Relaxed point defects in YZrRu2 (P4/mmm)

Each is one defect in a periodic cell, named by the atoms that it adds and removes. Nearby atoms may have rearranged, and its site needn't be the most stable one. Unless it was free, the lattice is the bulk crystal's, which may come from another functional.

Cu in place of one Y atom (CuRu24Y11Zr12), relaxed in r2SCAN:
48
Lattice="6.6161 -3.3081 -6.7243 6.6161 3.3081 6.7243 3.3081 -6.6161 6.7243" pbc="T T T"
Zr 6.621 -3.306 -3.452
Ru 8.285 -4.983 -1.818
Ru 4.95 -1.64 -1.815
Ru 8.294 -1.648 -1.813
Y 9.933 -6.786 0.008
Y 6.628 -6.626 0.005
Y 9.934 -3.359 -0.001
Y 3.306 -3.292 -0.001
Y 6.624 -3.306 -0.036
Y 10.087 -0.018 0
Ru 8.301 -8.298 1.821
Ru 11.56 -8.285 1.826
Ru 4.972 -4.954 1.82
Ru 8.283 -4.976 1.812
Ru 11.582 -4.958 1.815
Ru 8.293 -1.652 1.803
Ru 1.63 -1.624 1.816
Ru 4.955 -1.643 1.802
Ru 11.604 -1.635 1.822
Zr 6.616 -6.611 3.371
Zr 9.93 -6.617 3.371
Zr 13.243 -6.61 3.368
Zr 3.317 -3.307 3.368
Zr 6.625 -3.298 3.355
Zr 9.926 -3.312 3.373
Zr 13.234 -3.303 3.36
Zr 3.308 0 3.36
Zr 6.622 0.007 3.356
Zr 9.935 0.001 3.357
Ru 4.946 -4.975 4.906
Ru 8.258 -4.958 4.926
Ru 11.596 -4.968 4.927
Ru 14.921 -4.987 4.911
Ru 4.969 -1.652 4.913
Ru 11.579 -1.657 4.908
Ru 8.268 -1.634 4.916
Ru 4.991 1.675 4.902
Ru 8.249 1.688 4.907
Cu 3.314 -6.613 6.726
Y 6.464 -6.593 6.728
Y 9.93 -6.613 6.726
Y 6.615 -3.251 6.729
Y 6.616 0.176 6.72
Y 9.926 -3.304 6.764
Ru 8.256 -4.962 8.541
Ru 11.601 -4.971 8.543
Ru 8.265 -1.627 8.546
Zr 9.929 -3.305 10.178

Cu in place of one Zr atom (CuRu24Y12Zr11), relaxed in r2SCAN:
48
Lattice="6.6161 -3.3081 -6.7243 6.6161 3.3081 6.7243 3.3081 -6.6161 6.7243" pbc="T T T"
Y 6.618 -3.306 -6.579
Cu 6.616 -3.308 -3.362
Ru 8.285 -4.979 -1.84
Ru 4.944 -1.642 -1.834
Ru 8.288 -1.636 -1.832
Y 6.614 -3.31 -0.145
Y 9.929 -6.625 0.013
Y 9.914 -3.315 -0.012
Y 3.299 0.005 0.015
Y 6.615 -0.009 0.001
Y 9.935 0.007 0.012
Ru 8.255 -8.253 1.84
Ru 11.598 -8.248 1.845
Ru 4.966 -4.958 1.802
Ru 8.26 -4.97 1.798
Ru 11.579 -4.96 1.815
Ru 1.672 -1.666 1.834
Ru 4.961 -1.659 1.8
Ru 8.273 -1.663 1.798
Ru 11.56 -1.672 1.832
Zr 6.618 -3.306 3.316
Zr 9.923 -6.704 3.367
Zr 6.61 -6.614 3.364
Zr 13.236 -6.58 3.368
Zr 3.315 -3.31 3.36
Zr 9.921 -3.344 3.356
Zr 13.233 -3.221 3.358
Zr 3.234 0.009 3.364
Zr 6.616 0 3.362
Zr 9.998 -0.009 3.361
Ru 4.958 -4.966 4.923
Ru 8.265 -4.978 4.904
Ru 11.577 -4.964 4.909
Ru 14.897 -4.954 4.927
Ru 4.956 -1.652 4.901
Ru 8.28 -1.656 4.896
Ru 11.559 -1.677 4.879
Ru 4.959 1.663 4.926
Ru 8.272 1.659 4.924
Y 6.621 -3.298 6.708
Y 9.919 -3.318 6.74
Y 13.227 -3.299 6.711
Y 6.617 0.009 6.723
Y 9.934 -0.005 6.709
Ru 11.585 -4.964 8.548
Ru 8.275 -1.638 8.544
Ru 8.26 -4.96 8.553
Zr 9.922 -3.31 10.132

Cu in place of one Ru atom (CuRu23Y12Zr12), relaxed in r2SCAN:
48
Lattice="6.6161 -3.3081 -6.7243 6.6161 3.3081 6.7243 3.3081 -6.6161 6.7243" pbc="T T T"
Zr 6.59 -3.333 -3.339
Ru 8.27 -1.654 -1.856
Ru 8.273 -4.964 -1.813
Ru 4.961 -1.651 -1.813
Y 9.922 -6.616 -0.009
Y 3.307 -3.307 -0.003
Y 6.618 -3.306 0
Y 9.923 -3.307 0.001
Y 6.617 -0.001 0
Y 9.922 -0.001 0.001
Ru 8.279 -8.271 1.814
Ru 4.963 -4.959 1.8
Ru 8.276 -4.968 1.806
Ru 11.579 -4.97 1.813
Ru 8.271 -1.653 1.817
Ru 1.654 -1.643 1.816
Ru 4.958 -1.645 1.808
Ru 11.583 -1.645 1.809
Cu 11.579 -8.27 1.882
Zr 6.612 -6.617 3.356
Zr 9.898 -6.59 3.383
Zr 13.258 -6.591 3.385
Zr 3.31 -3.311 3.355
Zr 6.616 -3.307 3.355
Zr 9.922 -3.304 3.36
Zr 13.232 -3.308 3.359
Zr 3.335 -0.025 3.386
Zr 6.621 0 3.362
Zr 9.917 0 3.362
Ru 4.961 -4.963 4.892
Ru 8.267 -4.964 4.913
Ru 11.578 -4.966 4.907
Ru 14.889 -4.965 4.912
Ru 4.96 -1.659 4.913
Ru 8.266 -1.659 4.915
Ru 11.58 -1.653 4.907
Ru 4.963 1.656 4.913
Ru 8.269 1.658 4.916
Y 6.617 -6.618 6.717
Y 6.62 -3.306 6.715
Y 9.926 -3.308 6.72
Y 13.232 -3.309 6.722
Y 6.617 0.001 6.722
Ru 8.262 -4.962 8.538
Ru 11.578 -4.962 8.536
Ru 8.265 -1.662 8.531
Zr 9.93 -3.31 10.079
Y 9.923 -3.31 13.44

Pb in place of one Y atom (PbRu24Y11Zr12), relaxed in r2SCAN:
48
Lattice="6.6161 -3.3081 -6.7243 6.6161 3.3081 6.7243 3.3081 -6.6161 6.7243" pbc="T T T"
Zr 6.622 -3.303 -3.397
Ru 8.281 -4.973 -1.815
Ru 8.285 -1.65 -1.815
Ru 4.957 -1.647 -1.814
Y 9.93 -6.682 0.006
Y 6.618 -6.61 0.004
Y 3.316 -3.308 0
Y 6.622 -3.304 -0.018
Y 9.926 -3.333 0.001
Y 9.99 -0.004 -0.001
Ru 8.287 -8.282 1.815
Ru 11.572 -8.275 1.816
Ru 4.969 -4.956 1.818
Ru 8.281 -4.969 1.811
Ru 11.582 -4.958 1.811
Ru 8.287 -1.65 1.806
Ru 1.645 -1.639 1.812
Ru 4.959 -1.648 1.806
Ru 11.595 -1.643 1.812
Zr 6.62 -6.608 3.369
Zr 9.929 -6.612 3.373
Zr 13.239 -6.606 3.364
Zr 3.32 -3.308 3.368
Zr 6.628 -3.296 3.354
Zr 9.923 -3.314 3.374
Zr 13.231 -3.303 3.36
Zr 3.312 -0.003 3.364
Zr 6.621 0.002 3.355
Zr 9.931 -0.003 3.36
Ru 4.956 -4.967 4.916
Ru 8.264 -4.96 4.922
Ru 11.591 -4.963 4.922
Ru 14.906 -4.972 4.916
Ru 4.969 -1.652 4.916
Ru 11.582 -1.654 4.91
Ru 8.27 -1.641 4.917
Ru 4.979 1.666 4.912
Ru 8.263 1.671 4.913
Pb 3.313 -6.613 6.726
Y 6.561 -6.607 6.729
Y 9.929 -6.613 6.726
Y 6.624 -3.278 6.727
Y 9.928 -3.307 6.746
Y 6.62 0.071 6.722
Ru 8.265 -4.96 8.543
Ru 11.594 -4.964 8.542
Ru 8.27 -1.637 8.543
Zr 9.93 -3.307 10.125

Pb in place of one Zr atom (PbRu24Y12Zr11), relaxed in r2SCAN:
48
Lattice="6.6161 -3.3081 -6.7243 6.6161 3.3081 6.7243 3.3081 -6.6161 6.7243" pbc="T T T"
Y 6.622 -3.308 -6.657
Pb 6.621 -3.305 -3.36
Ru 8.314 -5.002 -1.797
Ru 4.925 -1.612 -1.792
Ru 8.316 -1.609 -1.789
Y 6.621 -3.302 -0.063
Y 6.609 -6.605 -0.009
Y 9.941 -6.621 0.013
Y 9.924 -3.317 -0.007
Ru 8.236 -8.224 1.801
Ru 11.627 -8.223 1.805
Ru 4.969 -4.957 1.808
Ru 8.268 -4.963 1.802
Ru 11.586 -4.959 1.816
Ru 1.702 -1.691 1.796
Ru 4.968 -1.653 1.802
Ru 8.274 -1.654 1.8
Ru 11.542 -1.694 1.793
Zr 6.623 -3.301 3.336
Zr 6.613 -6.605 3.366
Zr 9.93 -6.648 3.368
Zr 13.246 -6.591 3.368
Zr 3.322 -3.313 3.362
Zr 9.921 -3.327 3.359
Zr 13.237 -3.27 3.36
Zr 3.286 0.006 3.367
Zr 6.622 0.003 3.364
Zr 9.957 0 3.361
Ru 4.966 -4.961 4.921
Ru 8.272 -4.966 4.907
Ru 11.58 -4.96 4.912
Ru 14.899 -4.955 4.926
Ru 4.968 -1.652 4.903
Ru 8.279 -1.653 4.899
Ru 11.54 -1.696 4.923
Ru 4.969 1.66 4.928
Ru 8.275 1.659 4.926
Y 6.616 -6.602 6.738
Y 9.928 -6.611 6.732
Y 13.242 -6.601 6.734
Y 6.633 -3.291 6.707
Y 9.918 -3.319 6.745
Y 6.623 0 6.72
Y 9.934 -0.009 6.715
Ru 11.583 -4.958 8.549
Ru 8.279 -1.644 8.546
Ru 8.271 -4.957 8.553
Zr 9.928 -3.31 10.117

Pb in place of one Ru atom (PbRu23Y12Zr12), relaxed in r2SCAN:
48
Lattice="6.6161 -3.3081 -6.7243 6.6161 3.3081 6.7243 3.3081 -6.6161 6.7243" pbc="T T T"
Zr 6.532 -3.386 -3.281
Ru 8.261 -4.967 -1.808
Ru 4.956 -1.664 -1.809
Ru 8.27 -1.655 -1.848
Y 9.866 -6.557 -0.064
Y 3.362 -0.063 -0.068
Y 6.618 -3.305 0.014
Y 9.924 -3.293 0.02
Y 6.627 -0.001 0.017
Y 9.91 0.002 0.017
Ru 8.273 -8.27 1.811
Pb 11.579 -8.27 1.791
Ru 4.962 -4.962 1.804
Ru 8.265 -4.956 1.811
Ru 11.579 -4.971 1.813
Ru 4.968 -1.659 1.811
Ru 8.27 -1.653 1.811
Ru 11.571 -1.663 1.814
Ru 1.655 -1.646 1.813
Zr 6.6 -6.616 3.343
Zr 3.313 -3.323 3.341
Zr 6.616 -3.309 3.342
Zr 9.845 -6.533 3.444
Zr 13.313 -6.538 3.445
Zr 9.922 -3.296 3.362
Zr 13.23 -3.309 3.359
Zr 3.389 -0.082 3.441
Zr 6.631 0.001 3.361
Zr 9.907 0.003 3.361
Ru 4.962 -4.962 4.893
Ru 8.265 -4.953 4.919
Ru 14.892 -4.953 4.918
Ru 11.578 -4.949 4.925
Ru 4.972 -1.661 4.918
Ru 11.569 -1.661 4.925
Ru 8.278 -1.647 4.903
Ru 4.967 1.643 4.917
Ru 8.269 1.649 4.905
Y 6.675 -3.252 6.655
Y 9.935 -3.311 6.727
Y 13.223 -3.308 6.728
Y 6.619 0.002 6.732
Y 9.92 -0.011 6.724
Y 6.561 3.251 6.656
Ru 8.268 -4.959 8.536
Ru 11.578 -4.961 8.531
Ru 8.277 -1.645 8.534
Zr 9.943 -3.311 10.068

Hg in place of one Y atom (HgRu24Y11Zr12), relaxed in r2SCAN:
48
Lattice="6.6161 -3.3081 -6.7243 6.6161 3.3081 6.7243 3.3081 -6.6161 6.7243" pbc="T T T"
Zr 6.616 -3.307 -3.429
Ru 8.278 -4.98 -1.813
Ru 8.284 -1.652 -1.809
Ru 4.949 -1.645 -1.81
Y 9.927 -6.742 0.007
Y 9.925 -3.352 -0.001
Y 3.306 -3.304 -0.003
Y 6.618 -3.307 -0.032
Hg 0 0 0
Y 6.616 0 0
Y 10.039 -0.015 -0.003
Ru 8.273 -8.275 1.839
Ru 11.577 -8.265 1.842
Ru 4.965 -4.958 1.812
Ru 8.277 -4.975 1.81
Ru 11.576 -4.961 1.811
Ru 1.648 -1.652 1.834
Ru 8.285 -1.653 1.8
Ru 11.577 -1.66 1.836
Ru 4.953 -1.647 1.799
Zr 6.623 -3.299 3.349
Zr 6.616 0 3.349
Zr 6.612 -6.612 3.367
Zr 9.924 -6.616 3.375
Zr 13.236 -6.611 3.363
Zr 3.315 -3.309 3.365
Zr 9.917 -3.317 3.375
Zr 13.226 -3.307 3.359
Zr 3.304 -0.006 3.362
Zr 9.928 -0.004 3.357
Ru 4.963 -4.956 4.888
Ru 8.255 -4.963 4.925
Ru 11.587 -4.969 4.925
Ru 14.892 -4.965 4.89
Ru 4.964 -1.655 4.913
Ru 11.576 -1.658 4.912
Ru 8.263 -1.641 4.914
Ru 4.963 1.648 4.882
Ru 8.268 1.659 4.885
Y 6.501 -6.601 6.727
Y 6.615 -3.264 6.725
Y 13.234 -3.312 6.727
Y 6.613 0.126 6.717
Y 9.922 -3.309 6.756
Ru 8.256 -4.964 8.534
Ru 11.591 -4.971 8.535
Ru 8.263 -1.636 8.537
Zr 9.924 -3.309 10.154

Hg in place of one Zr atom (HgRu24Y12Zr11), relaxed in r2SCAN:
48
Lattice="6.6161 -3.3081 -6.7243 6.6161 3.3081 6.7243 3.3081 -6.6161 6.7243" pbc="T T T"
Y 6.617 -3.311 -6.603
Hg 6.616 -3.308 -3.362
Ru 8.324 -5.022 -1.807
Ru 4.905 -1.599 -1.798
Ru 8.328 -1.594 -1.797
Y 6.616 -3.305 -0.121
Y 9.938 -6.627 0.016
Y 9.913 -3.322 -0.015
Y 6.614 -0.002 0.006
Ru 8.216 -8.21 1.807
Ru 11.638 -8.208 1.812
Ru 4.964 -4.959 1.801
Ru 8.258 -4.968 1.795
Ru 11.582 -4.961 1.815
Ru 1.711 -1.709 1.798
Ru 4.963 -1.657 1.797
Ru 8.27 -1.66 1.795
Ru 11.521 -1.714 1.797
Zr 6.618 -3.302 3.317
Zr 9.924 -6.684 3.369
Zr 6.602 -6.605 3.365
Zr 13.244 -6.577 3.369
Zr 3.322 -3.319 3.359
Zr 9.913 -3.347 3.355
Zr 13.233 -3.24 3.355
Zr 3.254 0.007 3.364
Zr 6.616 0 3.362
Zr 9.978 -0.007 3.36
Ru 4.96 -4.965 4.923
Ru 8.263 -4.973 4.903
Ru 11.575 -4.964 4.909
Ru 14.899 -4.956 4.929
Ru 4.962 -1.653 4.897
Ru 8.277 -1.656 4.893
Ru 11.518 -1.717 4.912
Ru 4.962 1.66 4.929
Ru 8.269 1.657 4.927
Y 6.605 -6.604 6.742
Y 13.243 -6.602 6.739
Y 6.629 -3.29 6.701
Y 9.911 -3.326 6.747
Y 13.219 -3.297 6.708
Y 6.618 0.002 6.718
Y 9.935 -0.012 6.706
Ru 8.278 -1.644 8.545
Ru 8.264 -4.96 8.556
Ru 11.579 -4.963 8.551
Zr 9.922 -3.314 10.132

Hg in place of one Ru atom (HgRu23Y12Zr12), relaxed in r2SCAN:
48
Lattice="6.6161 -3.3081 -6.7243 6.6161 3.3081 6.7243 3.3081 -6.6161 6.7243" pbc="T T T"
Zr 6.553 -3.367 -3.3
Ru 8.265 -4.962 -1.81
Ru 4.963 -1.659 -1.811
Ru 8.27 -1.654 -1.833
Y 9.883 -6.576 -0.047
Y 6.619 -3.305 0.011
Y 9.923 -3.297 0.015
Y 3.347 -0.043 -0.048
Y 6.625 -0.002 0.012
Y 9.913 0.001 0.013
Ru 8.269 -8.27 1.812
Hg 11.578 -8.27 1.786
Ru 4.962 -4.961 1.803
Ru 8.27 -4.962 1.81
Ru 11.579 -4.963 1.813
Ru 1.655 -1.652 1.814
Ru 4.963 -1.652 1.811
Ru 8.27 -1.653 1.818
Ru 11.578 -1.651 1.813
Zr 6.604 -6.617 3.348
Zr 3.311 -3.319 3.345
Zr 6.615 -3.309 3.348
Zr 9.864 -6.553 3.423
Zr 13.292 -6.556 3.424
Zr 9.923 -3.297 3.362
Zr 13.23 -3.309 3.358
Zr 3.371 -0.062 3.424
Zr 6.628 0 3.362
Zr 9.911 0.003 3.363
Ru 4.962 -4.963 4.894
Ru 8.266 -4.959 4.917
Ru 11.578 -4.96 4.917
Ru 14.889 -4.96 4.917
Ru 4.966 -1.66 4.918
Ru 8.274 -1.651 4.91
Ru 11.575 -1.657 4.918
Ru 4.961 1.649 4.915
Ru 8.27 1.653 4.912
Y 6.658 -3.27 6.675
Y 9.933 -3.311 6.724
Y 13.225 -3.308 6.726
Y 6.618 0.001 6.728
Y 9.921 -0.008 6.724
Y 6.578 3.269 6.676
Ru 8.272 -4.96 8.536
Ru 11.578 -4.961 8.534
Ru 8.271 -1.656 8.533
Zr 9.938 -3.312 10.071

Mn in place of one Y atom (MnRu24Y11Zr12, net moment 3.9 μB), relaxed in r2SCAN:
48
Lattice="6.6161 -3.3081 -6.7243 6.6161 3.3081 6.7243 3.3081 -6.6161 6.7243" pbc="T T T"
Zr 6.616 -3.309 -3.433
Ru 8.276 -4.978 -1.826
Ru 8.283 -1.653 -1.824
Ru 4.949 -1.647 -1.825
Y 9.926 -6.719 0.003
Y 3.303 -3.299 -0.002
Y 6.617 -3.309 -0.028
Y 9.928 -3.339 -0.004
Mn 0 0 0
Y 6.616 0 0
Y 10.02 -0.011 -0.002
Ru 8.302 -8.305 1.794
Ru 11.547 -8.298 1.796
Ru 4.965 -4.957 1.825
Ru 8.274 -4.973 1.81
Ru 11.578 -4.961 1.812
Ru 8.282 -1.655 1.806
Ru 1.62 -1.621 1.792
Ru 4.953 -1.649 1.807
Ru 11.608 -1.628 1.794
Zr 6.61 -6.614 3.37
Zr 9.924 -6.621 3.361
Zr 13.238 -6.613 3.369
Zr 3.311 -3.313 3.369
Zr 6.619 -3.303 3.358
Zr 9.922 -3.313 3.367
Zr 13.23 -3.304 3.356
Zr 3.302 -0.003 3.356
Zr 6.616 0.005 3.363
Zr 9.93 -0.002 3.354
Ru 4.932 -4.989 4.931
Ru 8.259 -4.962 4.918
Ru 11.587 -4.967 4.918
Ru 14.921 -4.995 4.932
Ru 4.962 -1.656 4.912
Ru 11.575 -1.659 4.899
Ru 8.266 -1.643 4.914
Ru 4.993 1.682 4.928
Ru 8.238 1.689 4.93
Y 6.52 -6.605 6.726
Y 6.612 -3.278 6.729
Y 13.237 -3.317 6.726
Y 6.614 0.103 6.721
Y 9.923 -3.307 6.752
Ru 8.258 -4.963 8.549
Ru 11.591 -4.969 8.549
Ru 8.264 -1.638 8.551
Zr 9.925 -3.308 10.158

Mn in place of one Zr atom (MnRu24Y12Zr11, net moment 3.2 μB), relaxed in r2SCAN:
48
Lattice="6.6161 -3.3081 -6.7243 6.6161 3.3081 6.7243 3.3081 -6.6161 6.7243" pbc="T T T"
Y 6.622 -3.304 -6.636
Mn 6.621 -3.305 -3.361
Ru 8.274 -4.957 -1.833
Ru 4.967 -1.656 -1.83
Ru 8.276 -1.652 -1.828
Y 6.621 -3.306 -0.084
Y 6.619 -6.606 -0.008
Y 9.931 -6.62 0.012
Y 3.319 -3.308 -0.008
Y 9.923 -3.309 -0.006
Y 3.307 0.006 0.012
Y 6.62 -0.003 0.002
Ru 8.277 -8.269 1.837
Ru 11.585 -8.264 1.839
Ru 4.97 -4.956 1.808
Ru 8.27 -4.966 1.806
Ru 11.584 -4.958 1.817
Ru 4.964 -1.654 1.807
Ru 8.279 -1.657 1.806
Ru 11.583 -1.651 1.832
Ru 1.66 -1.646 1.834
Zr 6.623 -3.305 3.337
Zr 9.93 -6.671 3.367
Zr 6.62 -6.615 3.365
Zr 13.238 -6.592 3.367
Zr 3.314 -3.304 3.363
Zr 9.93 -3.326 3.361
Zr 13.237 -3.247 3.361
Zr 3.262 0.009 3.365
Zr 6.621 0.003 3.364
Zr 9.981 -0.003 3.363
Ru 4.965 -4.963 4.92
Ru 8.274 -4.971 4.909
Ru 11.583 -4.961 4.912
Ru 14.897 -4.953 4.922
Ru 4.961 -1.65 4.907
Ru 8.283 -1.653 4.904
Ru 11.582 -1.654 4.889
Ru 4.963 1.663 4.922
Ru 8.279 1.66 4.921
Y 13.243 -6.609 6.734
Y 6.623 -3.299 6.716
Y 9.927 -3.311 6.736
Y 6.622 0.009 6.726
Ru 8.267 -4.957 8.548
Ru 11.59 -4.96 8.545
Ru 8.277 -1.639 8.543
Zr 9.928 -3.306 10.115

Mn in place of one Ru atom (MnRu23Y12Zr12, net moment 3.7 μB), relaxed in r2SCAN:
48
Lattice="6.6161 -3.3081 -6.7243 6.6161 3.3081 6.7243 3.3081 -6.6161 6.7243" pbc="T T T"
Zr 6.567 -3.354 -3.322
Ru 8.27 -1.654 -1.902
Ru 8.268 -4.971 -1.809
Ru 4.955 -1.656 -1.809
Y 9.9 -6.59 -0.031
Y 6.618 -3.305 0.005
Y 9.924 -3.302 0.009
Y 3.331 -0.027 -0.032
Y 6.62 -0.001 0.007
Y 9.919 0.001 0.008
Ru 8.311 -8.27 1.814
Ru 4.963 -4.96 1.808
Ru 8.268 -4.957 1.809
Ru 11.578 -5.002 1.814
Ru 4.966 -1.656 1.809
Ru 8.27 -1.652 1.815
Ru 11.574 -1.658 1.812
Ru 1.654 -1.611 1.817
Mn 11.578 -8.271 1.851
Zr 6.607 -6.615 3.353
Zr 9.877 -6.566 3.402
Zr 13.279 -6.57 3.404
Zr 3.311 -3.319 3.351
Zr 6.615 -3.309 3.352
Zr 9.923 -3.298 3.361
Zr 13.231 -3.308 3.359
Zr 3.356 -0.049 3.402
Zr 6.625 -0.001 3.362
Zr 9.915 0.003 3.362
Ru 4.962 -4.963 4.914
Ru 8.269 -4.962 4.912
Ru 11.578 -4.954 4.917
Ru 14.887 -4.963 4.913
Ru 4.964 -1.656 4.913
Ru 8.271 -1.654 4.913
Ru 11.576 -1.655 4.916
Ru 4.968 1.651 4.917
Ru 8.269 1.652 4.91
Y 6.642 -3.283 6.693
Y 9.927 -3.311 6.726
Y 13.23 -3.309 6.726
Y 6.617 0.001 6.73
Y 9.921 -0.003 6.726
Y 6.593 3.283 6.691
Ru 8.23 -4.962 8.538
Ru 11.578 -4.962 8.534
Ru 8.273 -1.648 8.535
Zr 9.934 -3.311 10.077

Fe in place of one Y atom (FeRu24Y11Zr12, net moment 4.1 μB), relaxed in r2SCAN:
48
Lattice="6.6161 -3.3081 -6.7243 6.6161 3.3081 6.7243 3.3081 -6.6161 6.7243" pbc="T T T"
Zr 6.621 -3.305 -3.435
Ru 8.281 -4.978 -1.833
Ru 4.953 -1.645 -1.832
Ru 8.289 -1.65 -1.833
Y 9.931 -6.708 0.005
Y 6.626 -6.621 0.003
Y 3.309 -3.297 0.001
Y 6.622 -3.306 -0.027
Y 9.932 -3.332 -0.005
Y 10.017 -0.007 0
Ru 8.325 -8.321 1.767
Ru 11.535 -8.314 1.77
Ru 4.971 -4.954 1.837
Ru 8.278 -4.971 1.812
Ru 11.584 -4.957 1.813
Ru 8.287 -1.652 1.809
Ru 1.607 -1.6 1.765
Ru 4.957 -1.647 1.811
Ru 11.632 -1.605 1.765
Zr 6.615 -6.611 3.375
Zr 9.929 -6.62 3.358
Zr 13.244 -6.609 3.373
Zr 3.316 -3.311 3.374
Zr 6.624 -3.3 3.362
Zr 9.928 -3.31 3.366
Zr 13.235 -3.299 3.354
Zr 3.307 -0.001 3.355
Zr 6.622 0.01 3.37
Zr 9.936 0.001 3.353
Ru 8.264 -4.958 4.919
Ru 11.594 -4.963 4.917
Ru 4.967 -1.653 4.915
Ru 11.58 -1.656 4.892
Ru 8.273 -1.639 4.916
Ru 4.918 -5.006 4.962
Ru 14.943 -5.011 4.962
Ru 5.016 1.703 4.958
Ru 8.226 1.71 4.961
Fe 3.313 -6.613 6.726
Y 6.533 -6.604 6.729
Y 9.929 -6.613 6.726
Y 6.618 -3.278 6.733
Y 6.619 0.098 6.723
Y 9.929 -3.304 6.756
Ru 8.261 -4.961 8.56
Ru 11.598 -4.965 8.56
Ru 8.27 -1.633 8.561
Zr 9.93 -3.305 10.163

Fe in place of one Zr atom (FeRu24Y12Zr11, net moment 3.7 μB), relaxed in r2SCAN:
48
Lattice="6.6161 -3.3081 -6.7243 6.6161 3.3081 6.7243 3.3081 -6.6161 6.7243" pbc="T T T"
Y 6.617 -3.306 -6.644
Fe 6.616 -3.308 -3.362
Ru 8.251 -4.947 -1.842
Ru 4.979 -1.673 -1.839
Ru 8.254 -1.669 -1.837
Y 6.615 -3.31 -0.081
Y 6.615 -6.612 -0.007
Y 9.925 -6.62 0.007
Y 3.313 -3.309 -0.009
Y 9.918 -3.31 -0.006
Y 3.303 0.001 0.009
Y 6.615 -0.006 0.001
Y 9.93 0.002 0.006
Ru 8.289 -8.285 1.842
Ru 11.561 -8.282 1.844
Ru 4.966 -4.958 1.808
Ru 8.266 -4.969 1.806
Ru 11.578 -4.96 1.815
Ru 4.957 -1.656 1.807
Ru 8.276 -1.659 1.806
Ru 1.637 -1.635 1.839
Ru 11.595 -1.639 1.837
Zr 6.617 -3.308 3.338
Zr 9.924 -6.676 3.365
Zr 6.617 -6.62 3.364
Zr 13.23 -6.597 3.365
Zr 3.307 -3.304 3.361
Zr 9.926 -3.327 3.359
Zr 13.232 -3.248 3.36
Zr 3.252 0.006 3.364
Zr 6.616 0 3.362
Zr 9.98 -0.006 3.36
Ru 4.959 -4.966 4.917
Ru 8.269 -4.975 4.908
Ru 11.578 -4.964 4.91
Ru 14.89 -4.955 4.918
Ru 4.954 -1.652 4.906
Ru 8.279 -1.656 4.903
Ru 11.595 -1.642 4.88
Ru 4.957 1.659 4.919
Ru 8.275 1.656 4.917
Y 6.616 -3.305 6.717
Y 9.924 -3.311 6.731
Y 6.617 0.006 6.723
Ru 8.261 -4.96 8.546
Ru 11.587 -4.964 8.543
Ru 8.271 -1.641 8.54
Zr 9.923 -3.308 10.11

Fe in place of one Ru atom (FeRu23Y12Zr12, net moment 1.8 μB), relaxed in r2SCAN:
48
Lattice="6.6161 -3.3081 -6.7243 6.6161 3.3081 6.7243 3.3081 -6.6161 6.7243" pbc="T T T"
Zr 6.589 -3.337 -3.338
Ru 8.274 -1.653 -1.857
Ru 8.273 -4.963 -1.81
Ru 4.964 -1.655 -1.809
Y 6.622 -6.614 0.002
Y 9.926 -6.604 -0.007
Y 3.311 -3.305 0.002
Y 6.622 -3.305 0.007
Y 9.928 -3.303 0.001
Y 0.004 0.001 0.001
Y 6.623 0.001 0.002
Ru 8.289 -8.267 1.816
Ru 4.968 -4.958 1.81
Ru 8.277 -4.96 1.811
Ru 11.584 -4.973 1.815
Ru 8.274 -1.651 1.817
Ru 11.581 -1.651 1.813
Ru 1.659 -1.637 1.818
Ru 4.966 -1.648 1.812
Fe 11.605 -8.245 1.857
Zr 6.62 -6.614 3.36
Zr 9.917 -6.605 3.377
Zr 13.261 -6.592 3.376
Zr 3.314 -3.307 3.359
Zr 6.62 -3.306 3.358
Zr 9.927 -3.306 3.362
Zr 13.236 -3.311 3.361
Zr 3.321 -0.011 3.377
Zr 6.62 0.002 3.364
Zr 9.919 0.002 3.363
Ru 4.967 -4.961 4.909
Ru 8.276 -4.962 4.912
Ru 11.584 -4.958 4.913
Ru 14.895 -4.959 4.914
Ru 4.965 -1.652 4.913
Ru 8.273 -1.654 4.916
Ru 11.584 -1.65 4.911
Ru 4.97 1.658 4.917
Ru 8.274 1.657 4.915
Y 6.629 -6.617 6.718
Y 13.238 -6.613 6.727
Y 6.632 -3.294 6.709
Y 9.931 -3.307 6.726
Y 6.621 0.007 6.726
Ru 8.261 -4.959 8.541
Ru 11.583 -4.96 8.539
Ru 8.277 -1.651 8.535
Zr 9.934 -3.307 10.086

Sr in place of one Y atom (Ru24SrY11Zr12), relaxed in r2SCAN:
48
Lattice="6.6161 -3.3081 -6.7243 6.6161 3.3081 6.7243 3.3081 -6.6161 6.7243" pbc="T T T"
Zr 6.622 -3.305 -3.335
Ru 8.275 -4.955 -1.79
Ru 4.972 -1.652 -1.79
Ru 8.272 -1.652 -1.789
Y 6.619 -6.611 0.002
Y 9.93 -6.625 0.002
Y 3.315 -3.307 0.002
Y 6.622 -3.304 0.012
Y 9.928 -3.313 0.007
Y 9.939 0 0.003
Ru 4.964 -4.962 1.797
Ru 8.279 -4.958 1.815
Ru 11.582 -4.959 1.812
Ru 4.969 -1.647 1.811
Ru 8.276 -1.647 1.812
Ru 8.243 -8.233 1.867
Ru 11.616 -8.233 1.866
Ru 1.691 -1.685 1.865
Ru 11.549 -1.685 1.866
Zr 6.626 -6.613 3.357
Zr 9.93 -6.609 3.375
Zr 13.233 -6.614 3.355
Zr 3.313 -3.3 3.357
Zr 6.621 -3.305 3.362
Zr 9.929 -3.305 3.366
Zr 13.237 -3.31 3.371
Zr 3.318 0.004 3.373
Zr 6.62 -0.002 3.353
Zr 9.925 0.003 3.371
Ru 8.275 -4.963 4.916
Ru 11.582 -4.963 4.917
Ru 5.002 -4.926 4.862
Ru 14.859 -4.925 4.863
Ru 4.969 -1.651 4.916
Ru 8.271 -1.652 4.913
Ru 11.586 -1.648 4.931
Ru 4.935 1.623 4.862
Ru 8.307 1.623 4.861
Sr 3.314 -6.613 6.726
Y 6.612 -6.611 6.725
Y 9.929 -6.613 6.726
Y 6.623 -3.297 6.72
Y 9.928 -3.306 6.716
Y 6.621 0.014 6.726
Ru 8.278 -4.958 8.517
Ru 11.579 -4.959 8.518
Ru 8.275 -1.655 8.518
Zr 9.928 -3.306 10.063
